Relaxed structures: Ni(111) on N-ended MoN(11−20) (δ-MoN structure)

The metal film is strained to fit the substrate, and the learned potential PET-MAD placed it. DFT then relaxed the substrate's upper half and the film's two nearest planes, with the rest of the film rigid.

The substrate's slab alone (48 Mo and 48 N atoms), relaxed in r2SCAN+rVV10:
96
Lattice="0 11.2597 0 -9.9133 5.6299 0 0 0 26.2299" pbc="T T F"
N -6.488 4.157 5.532
N -1.544 4.157 5.5
N -8.37 6.97 5.5
N -3.426 6.971 5.532
N -6.488 9.786 5.532
N -1.544 9.787 5.5
N -8.37 12.6 5.5
N -3.426 12.601 5.532
Mo -4.841 2.771 5.676
Mo -0.164 5.536 5.665
Mo -5.072 5.586 5.676
Mo -9.75 8.351 5.664
Mo -4.841 8.401 5.676
Mo -5.072 11.216 5.676
Mo -0.164 11.166 5.665
Mo -9.75 13.98 5.664
Mo -7.399 5.643 6.649
Mo -7.399 11.273 6.649
Mo -2.515 2.829 6.65
Mo -2.515 8.459 6.65
N -0.862 1.497 6.86
N -4.073 4.258 6.889
Mo -2.449 5.629 6.88
N -5.841 7.072 6.889
N -0.862 7.127 6.86
Mo -7.465 8.444 6.882
N -9.052 9.941 6.861
N -4.073 9.887 6.889
Mo -2.449 11.259 6.88
N -5.841 12.702 6.889
Mo -7.465 14.074 6.882
N -9.052 15.571 6.861
N -1.652 4.091 8.288
N -6.608 4.269 8.288
Mo -4.957 5.61 8.288
Mo -0.136 5.639 8.288
N -8.261 6.906 8.288
N -3.305 7.084 8.288
Mo -4.957 8.425 8.288
Mo -9.777 8.454 8.288
N -1.652 9.72 8.288
N -6.608 9.899 8.288
Mo -4.957 11.239 8.288
Mo -0.136 11.269 8.288
N -8.261 12.536 8.288
N -3.305 12.714 8.288
Mo -9.777 14.084 8.288
Mo -4.957 14.054 8.288
Mo -2.41 5.639 9.601
Mo -7.503 8.454 9.601
Mo -2.41 11.269 9.601
Mo -7.503 14.084 9.601
N -4.139 4.27 9.745
N -5.774 7.085 9.745
N -4.139 9.9 9.745
N -5.774 12.715 9.745
N -0.763 1.442 9.776
Mo -2.594 2.82 9.762
Mo -7.319 5.634 9.762
N -0.763 7.072 9.776
Mo -2.594 8.449 9.762
N -9.15 9.887 9.777
Mo -7.319 11.264 9.762
N -9.15 15.517 9.777
N -6.638 4.123 11.149
N -3.275 6.938 11.149
N -6.638 9.753 11.149
N -3.275 12.568 11.149
Mo -0.041 2.834 11.2
Mo -4.799 2.881 11.222
Mo -9.87 5.652 11.199
Mo -5.113 5.696 11.221
Mo -4.799 8.511 11.222
Mo -0.041 8.464 11.2
Mo -9.87 11.282 11.199
Mo -5.113 11.325 11.221
N -0.989 4.212 12.44
N -8.921 7.027 12.443
N -0.989 9.842 12.44
N -8.921 12.657 12.443
Mo -2.508 2.806 12.497
N -3.949 4.287 12.51
Mo -7.403 5.622 12.498
Mo -2.44 5.613 12.482
N -5.962 7.102 12.51
Mo -7.472 8.428 12.482
Mo -2.508 8.436 12.497
N -3.949 9.916 12.51
Mo -2.44 11.243 12.482
Mo -7.403 11.252 12.498
N -5.962 12.732 12.51
Mo -7.472 14.058 12.482
N -2.331 1.367 13.701
N -2.331 6.997 13.701
N -7.58 9.813 13.702
N -7.58 15.443 13.702

The strained film alone (84 Ni atoms), relaxed in r2SCAN+rVV10:
84
Lattice="0 11.2597 0 -9.9133 5.6299 0 0 0 26.2299" pbc="T T F"
Ni -0.353 2.323 15.984
Ni -2.713 3.127 15.984
Ni -5.073 3.931 15.984
Ni -7.434 4.735 15.984
Ni -0.825 4.735 15.984
Ni -3.185 5.54 15.984
Ni -5.545 6.344 15.984
Ni -7.905 7.148 15.984
Ni -1.297 7.148 15.984
Ni -3.657 7.952 15.984
Ni -6.017 8.757 15.984
Ni -8.378 9.561 15.984
Ni -1.769 9.561 15.984
Ni -4.129 10.365 15.984
Ni -6.489 11.17 15.984
Ni -8.85 11.974 15.984
Ni -2.241 11.974 15.984
Ni -4.601 12.778 15.984
Ni -6.961 13.582 15.984
Ni -9.322 14.387 15.984
Ni -9.794 16.799 15.984
Ni -1.759 2.062 17.954
Ni -4.119 2.866 17.954
Ni -2.231 4.475 17.954
Ni -4.591 5.279 17.954
Ni -6.951 6.083 17.954
Ni -0.342 6.083 17.954
Ni -9.312 6.887 17.954
Ni -2.703 6.887 17.954
Ni -5.063 7.692 17.954
Ni -7.423 8.496 17.954
Ni -0.814 8.496 17.954
Ni -9.784 9.3 17.954
Ni -3.175 9.3 17.954
Ni -5.535 10.104 17.954
Ni -7.895 10.909 17.954
Ni -1.286 10.909 17.954
Ni -3.647 11.713 17.954
Ni -6.007 12.517 17.954
Ni -8.367 13.322 17.954
Ni -6.479 14.93 17.954
Ni -8.839 15.734 17.954
Ni -0.805 0.996 19.934
Ni -3.165 1.801 19.934
Ni -1.277 3.409 19.934
Ni -3.637 4.213 19.934
Ni -5.998 5.018 19.934
Ni -8.358 5.822 19.934
Ni -1.749 5.822 19.934
Ni -4.109 6.626 19.934
Ni -6.47 7.43 19.934
Ni -8.83 8.235 19.934
Ni -2.221 8.235 19.934
Ni -4.582 9.039 19.934
Ni -6.942 9.843 19.934
Ni -0.333 9.843 19.934
Ni -9.302 10.647 19.934
Ni -2.693 10.648 19.934
Ni -5.053 11.452 19.934
Ni -7.414 12.256 19.934
Ni -9.774 13.06 19.934
Ni -5.526 13.865 19.934
Ni -7.886 14.669 19.934
Ni -0.333 2.337 21.936
Ni -2.693 3.141 21.936
Ni -5.054 3.945 21.936
Ni -7.414 4.75 21.936
Ni -0.805 4.75 21.936
Ni -9.774 5.554 21.936
Ni -3.165 5.554 21.936
Ni -5.526 6.358 21.936
Ni -7.886 7.162 21.936
Ni -1.277 7.162 21.936
Ni -3.637 7.967 21.936
Ni -5.998 8.771 21.936
Ni -8.358 9.575 21.936
Ni -1.749 9.575 21.936
Ni -4.109 10.379 21.936
Ni -6.47 11.184 21.936
Ni -8.83 11.988 21.936
Ni -2.221 11.988 21.936
Ni -4.582 12.792 21.936
Ni -6.942 13.597 21.936
Ni -9.302 14.401 21.936
